Relaxed surfaces of GaAg7Bi8Cs16Cl48 (Fm-3m)

Miller indices refer to the conventional cell with roughly a = 21.5 Å. A slab's termination, or an adsorbate's site, needn't be the most stable one. Unless it was free, the lattice is the bulk crystal's, which may come from another functional.

A (111) slab (7 Ag, 8 Bi, 48 Cl, 16 Cs and 1 Ga atoms), relaxed in r2SCAN with the first 36 atoms held:
80
Lattice="15.3342 0 0 -7.6671 13.2798 0 0 0 28.9003" pbc="T T F"
Cs 3.86 2.228 12.874
Cl 7.667 2.212 12.886
Cs 11.475 2.228 12.874
Cl 0 2.261 12.851
Cl -1.919 5.543 12.881
Cl 1.919 5.543 12.881
Cl 5.749 5.534 12.886
Cl 9.585 5.534 12.886
Cl -3.826 8.846 12.881
Cl 3.826 8.846 12.881
Cs 7.667 8.823 12.874
Cs 0 8.853 12.877
Cl -5.709 12.149 12.851
Cl 5.709 12.149 12.851
Cl -1.907 12.171 12.881
Cl 1.907 12.171 12.881
Ga 0 0 14.45
Ag 7.667 0 14.45
Ag -3.834 6.64 14.45
Ag 3.834 6.64 14.45
Cl 1.958 1.13 16.049
Cl 5.76 1.109 16.019
Cl 9.574 1.109 16.019
Cl 13.376 1.13 16.049
Cl 3.841 4.434 16.019
Cs 7.667 4.427 16.024
Cl 11.493 4.434 16.019
Cs 0 4.457 16.026
Cl -1.918 7.746 16.015
Cl 1.918 7.746 16.015
Cl 5.748 7.737 16.019
Cl 9.587 7.737 16.019
Cl 7.667 11.019 16.049
Cs -3.807 11.051 16.026
Cl 0 11.067 16.015
Cs 3.807 11.051 16.026
Cl -2.343 10.206 8.993
Cl 9.211 3.535 9.141
Ag -0.286 9.018 9.225
Ag 11.286 2.337 9.283
Cl -1.751 3.248 9.549
Cl 0.144 6.587 9.539
Cl 2.034 9.862 9.539
Cl 3.979 13.172 9.549
Cl 3.7 0.096 9.901
Cl 1.98 3.305 9.896
Cl 5.606 3.391 9.893
Cs 3.885 6.61 9.941
Cl 7.534 6.73 9.893
Cl 5.795 9.912 9.896
Cl 9.434 10.027 9.901
Cs -7.603 13.243 9.931
Cs 7.404 0.149 10.015
Cs 11.24 6.794 10.015
Bi 0.085 4.414 11.25
Bi 7.548 4.495 11.228
Bi 3.887 10.999 11.25
Bi -3.922 11.117 11.198
Bi 11.334 2.31 17.649
Bi -0.024 8.867 17.645
Bi 3.982 2.189 17.679
Bi 7.763 8.737 17.679
Cl 9.414 3.418 18.916
Cs 3.945 6.576 18.874
Cs -3.867 6.774 18.949
Cs -7.23 13.028 18.907
Cs -0.133 13.242 18.949
Cl -5.629 9.886 19.029
Cl -3.709 13.211 19.029
Cl 5.898 3.27 19.053
Cl 0.043 6.544 19.093
Cl 7.784 6.537 19.053
Cl -1.895 9.947 19.105
Cl 2.021 9.971 19.093
Cl 11.047 0.287 19.588
Cl 12.942 3.57 19.588
Ag -0.032 3.908 19.609
Ag 4.267 11.354 19.609
Cl 2.262 3.284 19.681
Cl 5.954 9.679 19.681

A (111) slab (7 Ag, 8 Bi, 48 Cl, 16 Cs and 1 Ga atoms), relaxed in r2SCAN with the first 40 atoms held:
80
Lattice="15.3342 0 0 -7.6671 13.2798 0 0 0 27.336" pbc="T T F"
Cl 1.918 1.107 11.321
Cl 5.748 1.1 11.329
Cl 9.587 1.1 11.329
Cl 13.417 1.107 11.321
Cs 0 4.435 11.324
Cl 3.826 4.428 11.329
Cl 11.508 4.428 11.329
Cl -1.895 7.759 11.339
Cl 1.895 7.759 11.339
Cl 5.746 7.752 11.329
Cl 9.588 7.752 11.329
Cl 0 11.041 11.339
Cs -3.827 11.063 11.324
Cs 3.827 11.063 11.324
Cl 7.667 11.066 11.321
Cs 7.667 4.427 11.353
Ag 3.834 2.213 12.886
Ag 11.501 2.213 12.886
Ag 0 8.853 12.886
Ag 7.667 8.853 12.886
Cs 0 0 14.419
Cl 3.841 -0.001 14.443
Cl 11.493 -0.001 14.443
Cl -1.919 3.327 14.443
Cl 1.919 3.327 14.443
Cs -3.827 6.644 14.448
Cs 3.827 6.644 14.448
Cl 0 6.665 14.433
Cl -1.895 9.947 14.433
Cl 1.895 9.947 14.433
Cl -5.746 9.954 14.443
Cl 5.746 9.954 14.443
Cs 0 13.272 14.448
Cl 5.749 3.319 14.45
Cl 9.585 3.319 14.45
Cl 7.667 6.641 14.45
Bi 7.667 4.427 16.016
Bi 0 4.457 15.995
Bi -3.808 11.052 15.995
Bi 3.808 11.052 15.995
Cl 0 2.235 8.203
Cl 7.667 2.225 8.213
Cl -1.895 5.527 8.208
Cl 1.895 5.527 8.208
Cl 5.761 5.527 8.213
Cl 9.574 5.527 8.213
Cl -3.828 8.875 8.208
Cl 3.828 8.875 8.208
Cl -5.731 12.162 8.203
Cl -1.933 12.157 8.208
Cl 1.933 12.157 8.208
Cl 5.731 12.162 8.203
Cs 3.827 2.209 8.393
Cs 11.507 2.209 8.393
Cs 0 8.853 8.379
Cs 7.667 8.861 8.393
Bi 0 0 9.508
Bi -3.828 6.643 9.514
Bi 3.828 6.643 9.514
Bi 0 13.274 9.514
Cs 3.844 2.219 17.223
Cs 11.49 2.219 17.223
Cs 7.667 8.841 17.223
Cs 0 8.853 17.253
Cl 0 2.08 17.475
Cl -5.866 12.24 17.475
Cl 5.866 12.24 17.475
Cl 7.667 2.217 17.674
Cl 5.754 5.531 17.674
Cl 9.581 5.531 17.674
Cl -1.792 5.183 18.044
Cl 1.792 5.183 18.044
Ag -3.557 6.8 18.047
Ag 3.557 6.8 18.047
Cl -4.075 9.137 18.044
Cl 4.075 9.137 18.044
Cl -2.283 12.24 18.044
Cl 2.283 12.24 18.044
Ag 0 12.96 18.047
Ga 0 0 19.001

A (110) slab (14 Ag, 16 Bi, 96 Cl, 32 Cs and 2 Ga atoms), relaxed in r2SCAN with the first 64 atoms held:
160
Lattice="15.3342 0 0 0 21.6858 0 0 0 31.7388" pbc="T T F"
Cs 7.667 2.706 13.95
Ag 3.834 5.421 13.943
Ag 11.501 5.421 13.943
Cs 0 8.137 13.936
Cl 3.826 8.128 13.936
Cs 7.667 8.114 13.917
Cl 11.508 8.128 13.936
Bi 3.808 10.843 13.917
Bi 11.527 10.843 13.917
Cs 0 13.549 13.936
Cl 3.826 13.557 13.936
Cs 7.667 13.572 13.917
Cl 11.508 13.557 13.936
Ag 3.834 16.264 13.943
Ag 11.501 16.264 13.943
Cs 7.667 18.98 13.95
Bi 3.859 0 13.969
Bi 11.475 0 13.969
Cs 0 2.729 13.969
Cl 3.841 2.715 13.95
Cl 11.493 2.715 13.95
Cs 0 18.957 13.969
Cl 3.841 18.971 13.95
Cl 11.493 18.971 13.95
Cl 5.709 10.843 15.819
Cl 9.625 10.843 15.819
Cl 1.921 0 15.87
Cl 5.772 0 15.882
Cl 9.562 0 15.882
Cl 13.413 0 15.87
Cl 1.918 5.421 15.859
Cl 5.748 5.411 15.857
Cl 9.587 5.411 15.857
Cl 13.417 5.421 15.859
Cl 1.907 10.843 15.855
Cl 13.427 10.843 15.855
Cl 1.918 16.264 15.859
Cl 5.748 16.275 15.857
Cl 9.587 16.275 15.857
Cl 13.417 16.264 15.859
Ag 0 0 17.777
Ag 7.667 0 17.777
Cl 0 2.71 17.777
Cs 3.84 2.706 17.777
Cl 7.667 2.68 17.777
Cs 11.494 2.706 17.777
Bi 0 5.421 17.777
Bi 7.667 5.385 17.777
Cl 0 8.133 17.777
Cs 3.807 8.114 17.777
Cl 7.667 8.074 17.777
Cs 11.527 8.114 17.777
Ag 0 10.843 17.777
Ga 7.667 10.843 17.777
Cl 0 13.552 17.777
Cs 3.807 13.572 17.777
Cl 7.667 13.612 17.777
Cs 11.527 13.572 17.777
Bi 0 16.264 17.777
Bi 7.667 16.301 17.777
Cl 0 18.976 17.777
Cs 3.84 18.98 17.777
Cl 7.667 19.006 17.777
Cs 11.494 18.98 17.777
Cl 1.991 5.382 8.331
Cl 5.676 5.431 8.314
Cl 9.658 5.431 8.314
Cl 13.343 5.382 8.331
Cl 1.991 16.304 8.331
Cl 5.676 16.255 8.314
Cl 9.658 16.255 8.314
Cl 13.343 16.304 8.331
Bi 7.667 5.425 9.947
Cl 0 8.354 9.87
Cl 0 13.332 9.87
Bi 7.667 16.261 9.947
Bi 0 5.515 9.97
Bi 0 16.171 9.97
Ga 0 0 10.12
Cl 7.667 2.585 10.076
Cl 7.667 8.221 10.075
Ag 0 10.843 10.148
Cl 7.667 13.465 10.075
Cl 7.667 19.1 10.076
Ag 7.667 0 10.286
Cl 0 2.842 10.295
Cs 3.822 3.072 10.327
Cs 11.512 3.072 10.327
Cs 3.82 7.856 10.287
Cs 11.514 7.856 10.287
Ag 7.667 10.843 10.314
Cs 3.82 13.83 10.287
Cs 11.514 13.83 10.287
Cs 3.822 18.614 10.327
Cs 11.512 18.614 10.327
Cl 0 18.844 10.295
Cl 5.623 0 11.929
Cl 9.711 0 11.929
Cl 5.606 10.843 11.871
Cl 9.729 10.843 11.871
Cl 1.885 0 11.965
Cl 13.45 0 11.965
Cl 1.941 10.843 11.969
Cl 13.393 10.843 11.969
Cl 5.795 5.426 12.107
Cl 9.539 5.426 12.107
Cl 1.886 5.515 12.121
Cl 13.449 5.515 12.121
Cl 1.886 16.171 12.121
Cl 13.449 16.171 12.121
Cl 5.795 16.26 12.107
Cl 9.539 16.26 12.107
Cl 1.957 0 19.621
Cl 5.705 0 19.626
Cl 9.629 0 19.626
Cl 13.378 0 19.621
Cl 1.953 10.843 19.643
Cl 13.382 10.843 19.643
Cl 5.677 10.843 19.702
Cl 9.657 10.843 19.702
Cl 1.826 5.423 19.782
Cl 5.844 5.403 19.786
Cl 9.49 5.403 19.786
Cl 13.508 5.423 19.782
Cl 1.826 16.263 19.782
Cl 5.844 16.283 19.786
Cl 9.49 16.283 19.786
Cl 13.508 16.263 19.782
Cs 0 2.402 21.409
Cs 7.667 2.395 21.417
Ag 3.832 5.423 21.442
Ag 11.502 5.423 21.442
Cs 0 8.444 21.427
Cs 0 13.242 21.427
Ag 3.832 16.263 21.442
Ag 11.502 16.263 21.442
Cs 0 19.283 21.409
Cs 7.667 19.29 21.417
Cs 7.667 8.428 21.467
Cs 7.667 13.258 21.467
Cl 3.829 2.818 21.667
Cl 11.505 2.818 21.667
Cl 3.828 8.02 21.695
Cl 11.506 8.02 21.695
Cl 3.828 13.666 21.695
Cl 11.506 13.666 21.695
Cl 3.829 18.868 21.667
Cl 11.505 18.868 21.667
Bi 3.829 0 21.782
Bi 11.505 0 21.782
Bi 3.808 10.843 21.828
Bi 11.526 10.843 21.828
Cl 1.837 0 23.414
Cl 5.822 0 23.414
Cl 9.512 0 23.414
Cl 13.497 0 23.414
Cl 5.816 10.843 23.446
Cl 9.518 10.843 23.446
Cl 1.809 10.843 23.46
Cl 13.525 10.843 23.46

A (100) slab (7 Ag, 8 Bi, 48 Cl, 16 Cs and 1 Ga atoms), relaxed in r2SCAN with the first 40 atoms held:
80
Lattice="15.3342 0 0 0 15.3342 0 0 0 24.5432" pbc="T T F"
Cs 3.86 0 10.919
Cl 7.667 0 10.9
Cs 11.475 0 10.919
Cl 3.841 3.841 10.905
Cs 7.667 3.84 10.896
Cl 11.493 3.841 10.905
Cs 0 3.86 10.919
Cl 0 7.667 10.9
Cs 3.84 7.667 10.896
Cl 7.667 7.667 10.87
Cs 11.494 7.667 10.896
Cs 0 11.475 10.919
Cl 3.841 11.493 10.905
Cs 7.667 11.494 10.896
Cl 11.493 11.493 10.905
Cl 0 0 10.959
Bi 0 0 13.648
Bi 7.667 0 13.611
Cl 1.919 1.919 13.622
Cl 5.749 1.918 13.611
Cl 9.585 1.918 13.611
Cl 13.415 1.919 13.622
Ag 3.834 3.834 13.611
Ag 11.501 3.834 13.611
Cl 1.918 5.749 13.611
Cl 5.748 5.748 13.601
Cl 9.587 5.748 13.601
Cl 13.417 5.749 13.611
Bi 0 7.667 13.611
Bi 7.667 7.667 13.575
Cl 1.918 9.585 13.611
Cl 5.748 9.587 13.601
Cl 9.587 9.587 13.601
Cl 13.417 9.585 13.611
Ag 3.834 11.501 13.611
Ag 11.501 11.501 13.611
Cl 1.919 13.415 13.622
Cl 5.749 13.417 13.611
Cl 9.585 13.417 13.611
Cl 13.415 13.415 13.622
Ga 0 0 8.11
Ag 7.667 7.667 8.245
Ag 7.667 0 8.281
Bi 3.861 3.861 8.329
Bi 11.474 3.861 8.329
Ag 0 7.667 8.281
Bi 3.861 11.474 8.329
Bi 11.474 11.474 8.329
Cl 5.752 1.935 8.41
Cl 9.582 1.935 8.41
Cl 1.935 5.752 8.41
Cl 5.762 5.762 8.431
Cl 9.572 5.762 8.431
Cl 13.399 5.752 8.41
Cl 1.935 9.582 8.41
Cl 5.762 9.572 8.431
Cl 9.572 9.572 8.431
Cl 13.399 9.582 8.41
Cl 5.752 13.399 8.41
Cl 9.582 13.399 8.41
Cl 1.98 1.98 8.534
Cl 13.354 1.98 8.534
Cl 1.98 13.354 8.534
Cl 13.354 13.354 8.534
Cs 3.843 0 15.984
Cs 11.491 0 15.984
Cs 0 3.843 15.984
Cs 7.667 3.845 15.971
Cs 3.845 7.667 15.971
Cs 11.489 7.667 15.971
Cs 0 11.491 15.984
Cs 7.667 11.489 15.971
Cl 7.667 0 16.34
Cl 3.839 3.839 16.262
Cl 11.495 3.839 16.262
Cl 0 7.667 16.34
Cl 7.667 7.667 16.312
Cl 3.839 11.495 16.262
Cl 11.495 11.495 16.262
Cl 0 0 16.374

A (311) slab (14 Ag, 16 Bi, 96 Cl, 32 Cs and 2 Ga atoms), relaxed in r2SCAN with the first 100 atoms held:
160
Lattice="15.3342 0 0 -7.6671 25.4289 0 0 0 33.5447" pbc="T T F"
Bi 3.859 10.379 13.083
Bi 11.475 10.379 13.083
Bi 0 23.117 13.094
Bi 7.667 23.102 13.127
Cl 0 5.78 13.91
Cs 3.84 5.781 13.907
Cl 7.667 5.793 13.883
Cs 11.494 5.781 13.907
Cl -1.958 12.099 13.894
Cl 1.958 12.099 13.894
Cl 5.76 12.132 13.909
Cl 9.574 12.132 13.909
Cl -3.841 18.502 13.911
Cs 0 18.525 13.906
Cl 3.841 18.502 13.911
Cs 7.667 18.498 13.919
Cl -5.748 24.849 13.922
Cl 5.748 24.849 13.922
Cl -1.918 24.852 13.912
Cl 1.918 24.852 13.912
Ag 3.834 1.156 14.729
Ag 11.501 1.156 14.729
Ga 0 13.87 14.729
Ag 7.667 13.87 14.729
Cl 1.918 2.889 15.545
Cl 5.748 2.892 15.535
Cl 9.587 2.892 15.535
Cl 13.417 2.889 15.545
Cl 3.841 9.239 15.546
Cs 7.667 9.243 15.538
Cl 11.493 9.239 15.546
Cl 5.76 15.608 15.548
Cl 9.574 15.608 15.548
Cl 0 21.961 15.547
Cs 0 9.215 15.551
Cl -1.958 15.641 15.563
Cl 1.958 15.641 15.563
Cl 7.667 21.948 15.574
Cs -3.84 21.959 15.55
Cs 3.84 21.959 15.55
Bi 7.667 4.639 16.33
Bi 0 4.623 16.363
Bi -3.859 17.361 16.374
Bi 3.859 17.361 16.374
Cl -1.918 6.358 17.181
Cl 1.918 6.358 17.181
Cl 5.748 6.364 17.172
Cl 9.587 6.364 17.172
Cl 0 12.69 17.233
Cs 3.86 12.707 17.197
Cl 7.667 12.715 17.179
Cs 11.475 12.707 17.197
Cl -1.921 19.081 17.185
Cl 1.921 19.081 17.185
Cl 5.772 19.091 17.19
Cl 9.562 19.091 17.19
Cl -3.841 25.424 17.174
Cs 0 25.413 17.153
Cl 3.841 25.424 17.174
Cs 7.667 25.421 17.182
Ag 3.834 8.091 17.998
Ag 11.501 8.091 17.998
Ag 0 20.805 17.998
Ag 7.667 20.805 17.998
Cl 0 3.467 18.816
Cs 3.807 3.475 18.798
Cl 7.667 3.492 18.762
Cs 11.527 3.475 18.798
Cl -1.919 9.818 18.823
Cl 1.919 9.818 18.823
Cl 5.749 9.824 18.815
Cl 9.585 9.824 18.815
Cl -3.841 16.187 18.822
Cs 0 16.198 18.843
Cl 3.841 16.187 18.822
Cs 7.667 16.19 18.814
Cl -5.772 22.519 18.806
Cl -1.921 22.53 18.811
Cl 1.921 22.53 18.811
Cl 5.772 22.519 18.806
Bi 7.667 11.559 19.632
Bi -3.859 24.25 19.621
Bi 3.859 24.25 19.621
Bi 0 11.543 19.666
Cl 5.709 0.541 20.432
Cl 9.625 0.541 20.432
Cl 1.907 0.574 20.448
Cl 13.427 0.574 20.448
Cl 3.826 6.943 20.449
Cl 11.508 6.943 20.449
Cs 7.667 6.967 20.444
Cs -3.84 19.652 20.445
Cl 0 19.65 20.449
Cs 3.84 19.652 20.445
Cl 7.667 19.663 20.422
Cs 0 6.939 20.457
Cl -1.919 13.29 20.46
Cl 1.919 13.29 20.46
Cl 5.749 13.293 20.45
Cl 9.585 13.293 20.45
Ga -0.012 0.17 8.33
Cl 13.413 1.685 9.229
Cl 1.885 1.595 9.287
Cl 5.602 1.691 9.32
Cl 9.679 1.805 9.252
Bi 3.862 3.503 9.906
Bi 11.454 3.59 9.874
Cl 5.745 5.142 10.744
Cl 9.571 5.212 10.739
Cl 7.573 24.34 10.659
Cl 1.899 5.22 10.81
Cl 13.421 5.25 10.814
Cl 0.015 24.374 10.777
Cs 3.675 24.586 10.781
Cs -3.722 24.286 10.889
Ag 0.01 6.96 11.522
Ag 7.653 6.953 11.534
Cl 1.535 21.081 11.861
Cl 6.138 21.063 11.963
Cs 7.649 2.341 12.203
Cs -0.009 2.476 12.247
Cl 11.522 2.521 12.204
Ag 3.823 20.545 12.229
Cl 3.771 2.484 12.251
Cl 1.931 8.63 12.449
Cl 5.746 8.576 12.408
Cl 9.581 8.584 12.427
Cl -1.971 21.534 12.424
Cl -5.702 21.555 12.424
Cl -1.927 8.627 12.451
Ag 0.007 2.063 20.879
Ag -3.843 15 21.363
Ag 3.811 14.939 21.496
Cs 11.484 10.523 21.745
Cs 3.852 10.526 21.764
Cs -0.25 23.178 21.767
Cl -1.854 16.842 21.923
Cl 5.75 16.757 21.918
Cl 9.529 16.821 21.931
Cs 7.838 22.809 21.904
Cl 1.939 16.834 22.05
Cl -3.876 23.021 21.969
Cl -0.008 10.329 22.116
Cl 7.676 10.371 22.101
Cl 4.054 23.23 22.225
Bi 7.663 18.492 22.934
Bi -0.104 18.498 23.019
Cs 7.673 13.991 23.345
Cs -0.013 13.986 23.363
Ag 3.245 21.414 23.571
Cl -3.833 13.899 23.705
Cl -5.788 20.147 23.706
Cl -2.035 20.114 23.661
Cl 5.604 20.147 23.734
Cl 3.835 13.73 23.805
Cl 1.731 19.965 24.685
Cs -3.909 17.237 24.84
Cs 3.928 17.046 24.892
Cl -0.306 16.972 25.188
Cl 7.666 17.028 25.199
